Relaxed structures: I23 Bi12GeO20(100) on P21 HfZrO4(001) [ferroelectric hafnia (100)]

1 cell of Bi12GeO20(100) on 4 of HfZrO4(001), with [010] along [100]; the film is strained by +0.1% and −0.3% in the plane and +0.4% along its normal. The learned potential PET-MAD placed the film on the substrate, for up to three pairs of terminations. DFT then relaxed up to 6 Å on each side of the interface, with the rest of the substrate held and the rest of the film rigid, and the same atoms of each slab alone.

The interface (48 Bi, 4 Ge, 32 Hf, 208 O and 32 Zr atoms), relaxed in r2SCAN+rVV10:
324
Lattice="10.0787 0 0 0 10.1206 0 0 0 56" pbc="T T F"
O 0.007 1.216 7.475
O 5.047 1.216 7.475
O 0.007 6.276 7.475
O 5.047 6.276 7.475
O 2.485 3.902 7.665
O 7.525 3.902 7.665
O 2.485 8.962 7.665
O 7.525 8.962 7.665
Hf 1.207 2.496 8.404
Hf 6.246 2.496 8.404
Hf 1.207 7.556 8.404
Hf 6.246 7.556 8.404
Hf 3.809 0.032 8.587
Hf 8.849 0.032 8.587
Hf 3.809 5.092 8.587
Hf 8.849 5.092 8.587
O 2.71 1.572 9.271
O 7.749 1.572 9.271
O 2.71 6.633 9.271
O 7.749 6.633 9.271
O 0.101 3.769 9.512
O 5.141 3.769 9.512
O 0.101 8.83 9.512
O 5.141 8.83 9.512
O 0.096 1.246 10.058
O 5.136 1.246 10.058
O 0.096 6.306 10.058
O 5.136 6.306 10.058
O 2.776 4.206 10.4
O 7.816 4.206 10.4
O 2.776 9.267 10.4
O 7.816 9.267 10.4
Zr 3.832 2.51 11.015
Zr 8.871 2.51 11.015
Zr 3.832 7.57 11.015
Zr 8.871 7.57 11.015
Zr 1.189 0.005 11.306
Zr 6.229 0.005 11.306
Zr 1.189 5.065 11.306
Zr 6.229 5.065 11.306
O 2.172 1.769 11.896
O 7.212 1.769 11.896
O 2.172 6.83 11.896
O 7.212 6.83 11.896
O 4.861 3.786 12.33
O 9.9 3.786 12.33
O 4.861 8.846 12.33
O 9.9 8.846 12.33
O 4.843 1.26 12.634
O 9.882 1.26 12.634
O 4.843 6.321 12.634
O 9.882 6.321 12.634
O 2.172 4.335 13.112
O 7.211 4.335 13.112
O 2.172 9.395 13.112
O 7.211 9.395 13.112
Hf 1.163 2.516 13.634
Hf 6.202 2.516 13.634
Hf 1.163 7.576 13.634
Hf 6.202 7.576 13.634
Hf 3.87 5.046 13.97
Hf 8.909 5.046 13.97
Hf 3.87 10.106 13.97
Hf 8.909 10.106 13.97
O 2.861 1.805 14.492
O 7.9 1.805 14.492
O 2.861 6.865 14.492
O 7.9 6.865 14.492
O 0.201 3.782 15.017
O 5.24 3.782 15.017
O 0.201 8.843 15.017
O 5.24 8.843 15.017
O 0.192 1.254 15.187
O 5.231 1.254 15.187
O 0.192 6.314 15.187
O 5.231 6.314 15.187
O 2.894 4.362 15.73
O 7.934 4.362 15.73
O 2.894 9.422 15.73
O 7.934 9.422 15.73
Zr 3.859 2.51 16.26
Zr 8.898 2.51 16.26
Zr 3.859 7.57 16.26
Zr 8.898 7.57 16.26
Zr 1.175 5.04 16.59
Zr 6.215 5.04 16.59
Zr 1.175 10.1 16.59
Zr 6.215 10.1 16.59
O 2.14 1.832 17.121
O 7.179 1.832 17.121
O 2.14 6.892 17.121
O 7.179 6.892 17.121
O 4.842 3.784 17.664
O 9.881 3.784 17.664
O 4.842 8.844 17.664
O 9.881 8.844 17.664
O 4.833 1.252 17.834
O 9.872 1.252 17.834
O 4.833 6.313 17.834
O 9.872 6.313 17.834
O 2.173 4.335 18.359
O 7.212 4.335 18.359
O 2.173 9.395 18.359
O 7.212 9.395 18.359
Hf 1.164 2.516 18.881
Hf 6.203 2.516 18.881
Hf 1.164 7.576 18.881
Hf 6.203 7.576 18.881
Hf 3.871 5.046 19.216
Hf 8.91 5.046 19.216
Hf 3.871 10.106 19.216
Hf 8.91 10.106 19.216
O 2.862 1.805 19.738
O 7.901 1.805 19.738
O 2.862 6.865 19.738
O 7.901 6.865 19.738
O 0.202 3.782 20.264
O 5.241 3.782 20.264
O 0.202 8.843 20.264
O 5.241 8.843 20.264
O 0.193 1.254 20.434
O 5.232 1.254 20.434
O 0.193 6.314 20.434
O 5.232 6.314 20.434
O 2.895 4.362 20.977
O 7.935 4.362 20.977
O 2.895 9.422 20.977
O 7.935 9.422 20.977
Zr 3.86 2.51 21.507
Zr 8.899 2.51 21.507
Zr 3.86 7.57 21.507
Zr 8.899 7.57 21.507
Zr 1.176 5.04 21.837
Zr 6.216 5.04 21.837
Zr 1.176 10.1 21.837
Zr 6.216 10.1 21.837
O 2.141 1.832 22.368
O 7.18 1.832 22.368
O 2.141 6.892 22.368
O 7.18 6.892 22.368
O 4.853 8.86 22.841
O 4.865 3.776 22.867
O 9.886 3.79 22.888
O 9.884 8.861 22.87
O 9.867 1.256 23.087
O 4.802 6.318 23.087
O 4.865 1.246 23.191
O 9.889 6.327 23.155
O 2.206 4.279 23.557
O 7.232 4.315 23.602
O 2.196 9.367 23.625
O 7.204 9.39 23.639
Hf 1.192 2.511 24.114
Hf 6.137 7.608 24.104
Hf 6.248 2.515 24.167
Hf 1.161 7.616 24.176
Hf 8.864 0.047 24.444
Hf 3.853 5.028 24.418
Hf 8.893 5.063 24.496
Hf 3.846 0.008 24.554
O 2.873 1.803 25.043
O 7.938 1.817 25.039
O 7.767 6.819 25.022
O 2.639 6.622 25.15
O 0.244 3.827 25.43
O 5.232 3.789 25.403
O 5.038 8.743 25.386
O 0.035 8.878 25.434
O 0.284 1.241 25.678
O 5.157 6.335 25.698
O 0.055 6.355 25.852
O 5.223 1.171 26.049
O 2.929 4.213 26.159
O 7.902 4.268 26.229
O 2.702 9.318 26.258
O 7.765 9.497 26.396
Zr 9.058 2.566 26.744
Zr 8.74 7.723 26.71
Zr 3.867 2.484 26.813
Zr 6.188 5.111 26.895
Zr 1.425 5.198 26.909
Zr 3.949 7.764 26.912
Zr 1.073 10.114 27.189
O 7.569 6.455 27.738
Zr 6.441 0.111 27.803
O 7.423 2.005 27.825
O 2.218 6.904 27.793
O 2.492 1.498 27.881
O 5.248 3.599 27.991
O 0.053 4.042 28.011
O 0.017 8.487 28.034
O 4.807 9.1 28.074
O 9.943 1.313 28.219
O 4.859 6.217 28.358
O 2.524 4.434 28.787
O 7.26 9.06 29.237
Bi 0.971 2.771 29.475
Bi 6.807 3.207 29.546
Ge 3.862 5.322 29.532
Bi 1.037 7.229 29.638
O 6.012 1.318 29.872
Bi 7.285 7.112 30.004
O 1.788 9.116 30.004
O 3.053 6.504 30.601
O 9.077 2.84 30.679
O 4.865 4.383 30.651
O 8.983 7.924 31.085
Bi 4.086 8.694 31.393
Bi 3.795 2.141 31.491
Bi 0.677 0.044 31.566
Bi 7.207 0.392 31.579
O 5.986 7.518 31.737
O 1.954 3.303 31.788
O 7.715 5.303 32.176
O 0.342 5.55 32.151
O 2.611 0.436 32.281
O 5.305 0.198 32.392
O 7.074 2.319 32.635
Bi 8.984 3.523 32.642
O 0.897 8.463 32.784
Bi 2.264 5.136 32.86
Bi 5.779 5.604 32.918
Bi 9.226 7.123 33.008
O 3.802 7.897 33.32
O 4.164 2.915 33.39
O 0.019 1.287 33.66
O 7.985 9.481 33.715
Bi 5.821 2.126 34.566
O 1.472 4.055 34.589
O 6.553 6.761 34.591
Bi 2.206 8.691 34.567
Ge 9.051 0.35 34.727
O 6.556 4.057 34.838
O 1.475 6.759 34.838
Bi 2.183 2.112 34.859
Bi 5.842 8.704 34.863
O 8.09 1.41 35.762
O 10.011 9.407 35.76
O 3.901 2.877 36.06
O 4.119 7.944 36.06
Bi 9.202 3.585 36.488
Bi 8.9 7.235 36.489
Bi 5.78 5.251 36.557
Bi 2.247 5.561 36.558
O 0.945 2.321 36.693
O 7.074 8.494 36.699
O 2.663 0.21 37.237
O 5.36 0.49 37.241
O 0.322 5.28 37.29
O 7.704 5.537 37.292
O 5.98 3.431 37.804
O 2.043 7.386 37.802
Bi 7.294 0.181 37.97
Bi 0.729 0.518 37.968
Bi 4.178 2.18 38.009
Bi 3.841 8.637 38.01
O 8.917 2.853 38.429
O 9.186 7.965 38.43
O 2.951 4.452 38.761
O 5.071 6.373 38.762
Bi 7.245 3.63 39.643
Bi 0.781 7.187 39.642
O 1.513 1.701 39.666
O 6.511 9.116 39.665
Ge 4.012 5.41 39.802
O 6.514 1.699 39.913
Bi 0.803 3.644 39.938
Bi 7.223 7.173 39.935
O 1.516 9.118 39.913
O 4.972 4.347 40.835
O 3.05 6.471 40.838
O 9.158 2.883 41.136
O 8.941 7.938 41.135
Bi 0.741 0.191 41.633
Bi 7.287 0.501 41.633
Bi 3.861 2.174 41.564
Bi 4.163 8.645 41.564
O 2.035 3.434 41.774
O 5.985 7.381 41.769
O 7.702 5.27 42.312
O 0.321 5.55 42.316
O 5.362 0.22 42.365
O 2.664 0.477 42.367
O 7.082 2.326 42.877
O 0.941 8.491 42.879
Bi 2.255 5.241 43.045
Bi 5.769 5.578 43.043
Bi 8.881 3.576 43.085
Bi 9.218 7.24 43.084
O 4.162 2.934 43.469
O 3.862 7.88 43.468
O 9.971 1.413 43.904
O 8.123 9.405 43.904
Bi 5.758 2.15 44.699
O 1.445 4.072 44.713
O 6.577 6.747 44.709
Bi 2.266 8.663 44.702
Ge 9.052 0.344 44.943
Bi 2.099 2.127 44.997
O 6.555 4.088 44.964
O 1.474 6.723 44.961
Bi 5.915 8.691 44.992
O 0.103 9.639 46.032
O 7.931 1.159 46.051
O 3.835 2.923 46.134
O 4.177 7.89 46.125
Bi 5.898 5.112 46.738
Bi 2.109 5.689 46.737
O 0.914 2.246 46.793
O 7.08 8.557 46.795
Bi 9.136 3.427 47.013
Bi 8.935 7.354 46.991
O 5.286 0.44 47.325
O 2.748 0.258 47.353
O 0.285 5.176 47.537
O 7.704 5.646 47.563
O 6.108 3.209 47.695
O 1.917 7.606 47.689
Bi 0.625 0.384 48.048
Bi 4.274 2.136 47.998
Bi 3.751 8.664 47.994
Bi 7.39 0.273 48.062
O 9.049 1.928 48.517
O 9.04 8.852 48.499

The strained slab of I23 Bi12GeO20(100) alone (48 Bi, 4 Ge and 80 O atoms), relaxed in r2SCAN+rVV10:
132
Lattice="10.0787 0 0 0 10.1206 0 0 0 33.6" pbc="T T F"
O 3.022 4.266 6.975
O 5.016 6.553 6.975
Bi 1.169 3.424 7.803
Ge 4.019 5.41 7.813
Bi 6.869 7.396 7.804
O 1.801 1.506 7.874
O 6.236 9.313 7.876
Bi 7.222 3.872 8.187
Bi 0.816 6.947 8.188
O 6.346 2.045 8.339
O 1.691 8.775 8.337
O 5.114 4.489 8.887
O 2.923 6.33 8.886
O 9.096 2.933 9.037
O 9.021 7.886 9.037
Bi 0.809 0.234 9.438
Bi 7.229 0.464 9.44
Bi 3.931 2.091 9.491
Bi 4.107 8.729 9.491
O 1.976 3.493 9.776
O 6.063 7.326 9.777
O 7.522 4.904 10.112
O 0.516 5.915 10.113
O 5.338 0.284 10.358
O 2.7 0.415 10.356
O 7.266 2.167 11.053
Bi 8.969 3.394 11.093
Bi 2.319 5.255 11.051
Bi 5.719 5.565 11.05
Bi 9.149 7.428 11.094
O 0.773 8.653 11.052
O 4.183 2.911 11.44
O 3.856 7.909 11.441
O 10.057 1.425 11.843
O 8.058 9.397 11.843
Bi 5.827 2.127 12.691
O 1.478 4.056 12.714
O 6.559 6.762 12.715
Bi 2.212 8.692 12.692
Ge 9.058 0.351 12.851
Bi 2.19 2.114 12.984
O 6.562 4.058 12.962
O 1.481 6.76 12.962
Bi 5.849 8.706 12.988
O 8.096 1.411 13.887
O 10.018 9.408 13.884
O 3.908 2.878 14.184
O 4.125 7.944 14.185
Bi 9.209 3.586 14.613
Bi 8.907 7.236 14.613
Bi 5.787 5.252 14.682
Bi 2.254 5.562 14.682
O 0.952 2.322 14.818
O 7.081 8.495 14.824
O 2.67 0.211 15.361
O 5.367 0.491 15.365
O 0.329 5.282 15.414
O 7.71 5.538 15.416
O 5.987 3.432 15.928
O 2.049 7.387 15.927
Bi 7.3 0.182 16.095
Bi 0.736 0.519 16.093
Bi 4.185 2.181 16.134
Bi 3.848 8.638 16.134
O 8.924 2.854 16.554
O 9.193 7.966 16.554
O 2.958 4.453 16.886
O 5.077 6.374 16.887
O 1.52 1.702 17.791
Bi 7.252 3.631 17.767
Bi 0.788 7.188 17.766
O 6.518 9.117 17.789
Ge 4.019 5.411 17.926
O 6.521 1.7 18.038
O 1.523 9.119 18.038
Bi 0.809 3.645 18.063
Bi 7.229 7.174 18.059
O 4.979 4.348 18.96
O 3.057 6.472 18.962
O 9.165 2.884 19.26
O 8.947 7.939 19.26
Bi 3.868 2.175 19.689
Bi 4.17 8.646 19.688
Bi 0.747 0.192 19.757
Bi 7.293 0.502 19.758
O 2.042 3.435 19.899
O 5.991 7.382 19.893
O 7.709 5.271 20.436
O 0.327 5.551 20.441
O 5.368 0.221 20.49
O 2.671 0.478 20.492
O 7.088 2.327 21.002
O 0.947 8.492 21.004
Bi 8.887 3.578 21.21
Bi 2.261 5.242 21.17
Bi 5.775 5.579 21.168
Bi 9.224 7.241 21.209
O 4.168 2.935 21.594
O 3.869 7.881 21.592
O 9.978 1.414 22.029
O 8.13 9.406 22.029
Bi 5.765 2.151 22.823
O 1.451 4.072 22.837
O 6.584 6.748 22.833
Bi 2.273 8.664 22.826
Ge 9.059 0.345 23.067
Bi 2.105 2.128 23.122
O 6.561 4.089 23.089
O 1.481 6.724 23.086
Bi 5.922 8.692 23.116
O 7.938 1.16 24.175
O 4.184 7.891 24.249
O 0.11 9.64 24.156
O 3.841 2.924 24.258
O 0.921 2.247 24.918
Bi 5.904 5.113 24.862
Bi 2.115 5.69 24.861
O 7.087 8.558 24.919
Bi 9.142 3.428 25.137
Bi 8.941 7.355 25.116
O 2.754 0.259 25.478
O 5.292 0.441 25.45
O 0.292 5.177 25.661
O 7.71 5.647 25.688
O 6.114 3.21 25.819
O 1.923 7.607 25.814
Bi 4.28 2.137 26.123
Bi 3.758 8.665 26.119
Bi 7.396 0.274 26.187
Bi 0.632 0.384 26.172
O 9.056 1.929 26.642
O 9.047 8.853 26.624

The interface (48 Bi, 4 Ge, 32 Hf, 208 O and 32 Zr atoms), relaxed in r2SCAN+rVV10:
324
Lattice="10.0787 0 0 0 10.1206 0 0 0 56" pbc="T T F"
O 5.006 1.251 7.484
O 10.046 1.251 7.484
O 5.006 6.311 7.484
O 10.046 6.311 7.484
O 2.551 3.938 7.659
O 7.59 3.938 7.659
O 2.551 8.998 7.659
O 7.59 8.998 7.659
Zr 3.819 2.526 8.442
Zr 8.859 2.526 8.442
Zr 3.819 7.587 8.442
Zr 8.859 7.587 8.442
Zr 1.22 0.051 8.592
Zr 6.26 0.051 8.592
Zr 1.22 5.111 8.592
Zr 6.26 5.111 8.592
O 2.286 1.614 9.295
O 7.326 1.614 9.295
O 2.286 6.674 9.295
O 7.326 6.674 9.295
O 4.958 3.786 9.565
O 9.998 3.786 9.565
O 4.958 8.847 9.565
O 9.998 8.847 9.565
O 4.916 1.265 10.089
O 9.955 1.265 10.089
O 4.916 6.325 10.089
O 9.955 6.325 10.089
O 2.312 4.186 10.413
O 7.351 4.186 10.413
O 2.312 9.246 10.413
O 7.351 9.246 10.413
Hf 1.201 2.529 11.02
Hf 6.24 2.529 11.02
Hf 1.201 7.589 11.02
Hf 6.24 7.589 11.02
Hf 3.86 0.02 11.337
Hf 8.899 0.02 11.337
Hf 3.86 5.081 11.337
Hf 8.899 5.081 11.337
O 2.828 1.747 11.914
O 7.867 1.747 11.914
O 2.828 6.807 11.914
O 7.867 6.807 11.914
O 0.189 3.791 12.323
O 5.228 3.791 12.323
O 0.189 8.852 12.323
O 5.228 8.852 12.323
O 0.182 1.266 12.639
O 5.221 1.266 12.639
O 0.182 6.327 12.639
O 5.221 6.327 12.639
O 2.894 4.362 13.126
O 7.934 4.362 13.126
O 2.894 9.422 13.126
O 7.934 9.422 13.126
Zr 3.859 2.51 13.656
Zr 8.898 2.51 13.656
Zr 3.859 7.57 13.656
Zr 8.898 7.57 13.656
Zr 1.175 5.04 13.987
Zr 6.215 5.04 13.987
Zr 1.175 10.1 13.987
Zr 6.215 10.1 13.987
O 2.14 1.832 14.517
O 7.179 1.832 14.517
O 2.14 6.892 14.517
O 7.179 6.892 14.517
O 4.842 3.784 15.06
O 9.881 3.784 15.06
O 4.842 8.844 15.06
O 9.881 8.844 15.06
O 4.833 1.252 15.23
O 9.872 1.252 15.23
O 4.833 6.313 15.23
O 9.872 6.313 15.23
O 2.173 4.335 15.755
O 7.212 4.335 15.755
O 2.173 9.395 15.755
O 7.212 9.395 15.755
Hf 1.164 2.516 16.277
Hf 6.203 2.516 16.277
Hf 1.164 7.576 16.277
Hf 6.203 7.576 16.277
Hf 3.871 5.046 16.613
Hf 8.91 5.046 16.613
Hf 3.871 10.106 16.613
Hf 8.91 10.106 16.613
O 2.862 1.805 17.135
O 7.901 1.805 17.135
O 2.862 6.865 17.135
O 7.901 6.865 17.135
O 0.202 3.782 17.66
O 5.241 3.782 17.66
O 0.202 8.843 17.66
O 5.241 8.843 17.66
O 0.193 1.254 17.83
O 5.232 1.254 17.83
O 0.193 6.314 17.83
O 5.232 6.314 17.83
O 2.895 4.362 18.373
O 7.935 4.362 18.373
O 2.895 9.422 18.373
O 7.935 9.422 18.373
Zr 3.86 2.51 18.903
Zr 8.899 2.51 18.903
Zr 3.86 7.57 18.903
Zr 8.899 7.57 18.903
Zr 1.176 5.04 19.233
Zr 6.216 5.04 19.233
Zr 1.176 10.1 19.233
Zr 6.216 10.1 19.233
O 2.141 1.832 19.764
O 7.18 1.832 19.764
O 2.141 6.892 19.764
O 7.18 6.892 19.764
O 4.843 3.784 20.307
O 9.882 3.784 20.307
O 4.843 8.844 20.307
O 9.882 8.844 20.307
O 4.834 1.252 20.476
O 9.873 1.252 20.476
O 4.834 6.313 20.476
O 9.873 6.313 20.476
O 2.174 4.335 21.002
O 7.213 4.335 21.002
O 2.174 9.395 21.002
O 7.213 9.395 21.002
Hf 1.165 2.516 21.524
Hf 6.204 2.516 21.524
Hf 1.165 7.576 21.524
Hf 6.204 7.576 21.524
Hf 3.872 5.046 21.859
Hf 8.912 5.046 21.859
Hf 3.872 10.106 21.859
Hf 8.912 10.106 21.859
O 2.863 1.805 22.381
O 7.902 1.805 22.381
O 2.863 6.865 22.381
O 7.902 6.865 22.381
O 0.201 3.818 22.826
O 5.231 3.803 22.84
O 5.223 8.828 22.869
O 0.203 8.852 22.862
O 0.189 1.274 23.146
O 5.26 1.262 23.073
O 0.139 6.319 23.207
O 5.207 6.303 23.227
O 7.892 9.33 23.53
O 2.879 9.363 23.589
O 2.903 4.344 23.665
O 7.919 4.324 23.659
Zr 3.954 2.545 24.142
Zr 8.925 2.55 24.212
Zr 3.821 7.567 24.221
Zr 8.792 7.579 24.164
Zr 6.229 10.086 24.414
Zr 1.245 5.083 24.479
Zr 1.202 10.099 24.467
Zr 6.279 5.06 24.594
O 2.377 1.676 25.094
O 2.099 6.865 25.095
O 7.449 1.536 25.182
O 7.203 6.805 25.167
O 0.148 3.676 25.333
O 5.155 3.649 25.405
O 9.876 8.816 25.387
O 4.867 8.868 25.42
O 4.962 1.275 25.707
O 10.039 1.22 25.875
O 7.243 9.161 26.046
O 4.778 6.259 26.17
O 2.241 9.244 26.179
O 9.808 6.185 26.286
O 7.54 4.13 26.405
O 2.467 4.304 26.477
Hf 1.311 2.66 26.715
Hf 1.067 7.656 26.772
Hf 8.712 0.012 26.875
Hf 3.843 0.112 26.872
Hf 6.234 2.629 26.907
Hf 6.159 7.628 26.908
O 2.452 1.342 27.773
O 7.914 1.64 27.825
Hf 3.739 5.143 27.814
Hf 8.708 5.17 27.771
O 4.603 8.628 27.926
O 0.046 9.085 27.885
O 7.102 6.343 27.997
O 2.353 6.849 28.035
O 0.037 3.444 28.052
O 5.266 3.884 28.06
O 5.267 1.06 28.306
O 7.381 9.156 28.597
O 9.46 6.435 29.282
O 2.967 3.999 29.382
Ge 6.251 0.097 29.452
Bi 9.139 2.131 29.572
Bi 3.276 8.225 29.608
O 8.3 4.029 29.776
O 4.145 6.35 29.813
Bi 2.982 1.99 29.958
Bi 9.462 8.421 29.976
O 7.157 1.157 30.557
O 5.195 9.318 30.569
O 1.209 2.653 30.988
O 1.176 7.631 31.024
Bi 6.12 3.426 31.405
Bi 9.495 5.08 31.436
Bi 6.319 6.964 31.421
Bi 2.951 5.306 31.48
O 4.214 2.322 31.797
O 8.206 8.08 31.812
O 2.536 0.052 32.153
O 9.894 0.209 32.178
O 4.903 5.084 32.233
O 7.557 5.32 32.2
O 9.229 3.193 32.649
O 3.252 7.222 32.654
Bi 4.47 0.389 32.868
Bi 0.927 1.932 32.931
Bi 1.444 8.423 32.935
Bi 7.962 9.997 32.89
O 6.393 2.647 33.342
O 6.065 7.743 33.36
O 2.235 4.211 33.674
O 0.145 6.169 33.656
Bi 8.032 3.417 34.544
Bi 4.417 6.973 34.545
O 3.683 1.488 34.567
O 8.764 8.903 34.568
Ge 1.184 5.193 34.704
O 8.767 1.486 34.816
Bi 4.395 3.431 34.837
Bi 8.054 6.96 34.841
O 3.687 8.905 34.815
O 0.223 4.133 35.74
O 2.144 6.257 35.737
O 6.113 2.666 36.038
O 6.33 7.721 36.038
Bi 7.992 0.292 36.535
Bi 1.335 1.959 36.466
Bi 1.033 8.429 36.467
Bi 4.459 10.103 36.536
O 3.157 3.223 36.671
O 9.286 7.17 36.677
O 7.572 5.054 37.218
O 4.875 5.334 37.214
O 9.915 0.006 37.269
O 2.534 0.263 37.267
O 8.192 2.113 37.781
O 4.254 8.278 37.78
Bi 2.941 5.026 37.946
Bi 9.505 5.362 37.948
Bi 6.39 3.364 37.987
Bi 6.053 7.027 37.988
O 1.05 2.69 38.407
O 1.319 7.699 38.407
O 5.163 1.092 38.739
O 7.282 9.291 38.74
Bi 9.457 1.913 39.62
O 3.725 3.843 39.644
O 8.723 6.548 39.642
Bi 2.993 8.477 39.619
Ge 6.224 0.133 39.779
Bi 3.014 1.899 39.916
O 8.726 3.845 39.891
O 3.728 6.546 39.891
Bi 9.434 8.491 39.912
O 7.184 1.197 40.813
O 5.262 9.194 40.815
O 1.291 2.66 41.113
O 1.074 7.727 41.113
Bi 6.073 3.369 41.542
Bi 6.375 7.019 41.541
Bi 9.498 5.042 41.611
Bi 2.952 5.353 41.611
O 8.196 8.283 41.746
O 4.247 2.11 41.752
O 9.914 0.274 42.29
O 4.876 5.067 42.345
O 7.573 5.323 42.343
O 2.532 10.114 42.294
O 9.294 3.218 42.855
O 3.152 7.173 42.857
Bi 4.466 0.302 43.023
Bi 7.98 10.086 43.021
Bi 1.014 1.967 43.063
Bi 1.351 8.424 43.062
O 6.373 2.61 43.447
O 6.074 7.784 43.445
O 2.104 4.13 43.882
O 0.256 6.259 43.882
O 3.656 1.472 44.691
Bi 7.97 3.394 44.676
Bi 4.478 7.001 44.679
O 8.789 8.917 44.686
O 8.766 1.456 44.942
Ge 1.185 5.199 44.92
O 3.686 8.941 44.939
Bi 4.31 3.417 44.975
Bi 8.127 6.973 44.97
O 0.064 4.385 46.029
O 2.315 6.025 46.01
O 6.046 2.62 46.111
O 6.389 7.774 46.102
Bi 8.11 0.432 46.715
Bi 4.32 9.975 46.714
O 3.126 3.297 46.771
O 9.292 7.107 46.773
Bi 1.269 2.117 46.99
Bi 1.068 8.31 46.969
O 7.497 5.103 47.303
O 4.959 5.285 47.331
O 2.497 0.367 47.514
O 9.915 10.018 47.541
O 8.319 2.335 47.672
O 4.128 8.058 47.667
Bi 6.485 3.408 47.976
Bi 2.837 5.16 48.025
Bi 9.601 5.271 48.04
Bi 5.963 7 47.972
O 1.182 3.616 48.495
O 1.173 6.813 48.477
